Relaxed surfaces of Mo3Ta3N4 (Amm2)

Miller indices refer to the conventional cell with roughly a = 4.3 Å, b = 4.3 Å, c = 12.6 Å. A slab's termination, or an adsorbate's site, needn't be the most stable one. Unless it was free, the lattice is the bulk crystal's, which may come from another functional.

A (001) slab (9 Mo, 12 N and 9 Ta atoms), relaxed in r2SCAN with the first 14 atoms held:
30
Lattice="4.2811 0 0 0 4.2786 0 0 0 31.9908" pbc="T T F"
N 0 0 11.882
N 2.141 2.139 11.904
N 2.141 0 13.769
N 0 2.139 13.78
Ta 0 0 14.122
Mo 2.141 2.139 14.165
Mo 2.141 0 15.964
Mo 0 2.139 15.966
Ta 0 0 17.834
Ta 2.141 2.139 17.861
N 2.141 0 18.201
N 0 2.139 18.222
N 0 0 20.087
N 2.141 2.139 20.099
N 0 0 7.438
N 2.141 2.139 7.443
Ta 2.141 0 7.797
Mo 0 2.139 7.822
Mo 0 0 9.634
Mo 2.141 2.139 9.634
Ta 2.141 0 11.51
Ta 0 2.139 11.546
Ta 2.141 0 20.445
Mo 0 2.139 20.477
Mo 0 0 22.29
Mo 2.141 2.139 22.292
Ta 2.141 0 24.137
Ta 0 2.139 24.187
N 0 0 24.557
N 2.141 2.139 24.559
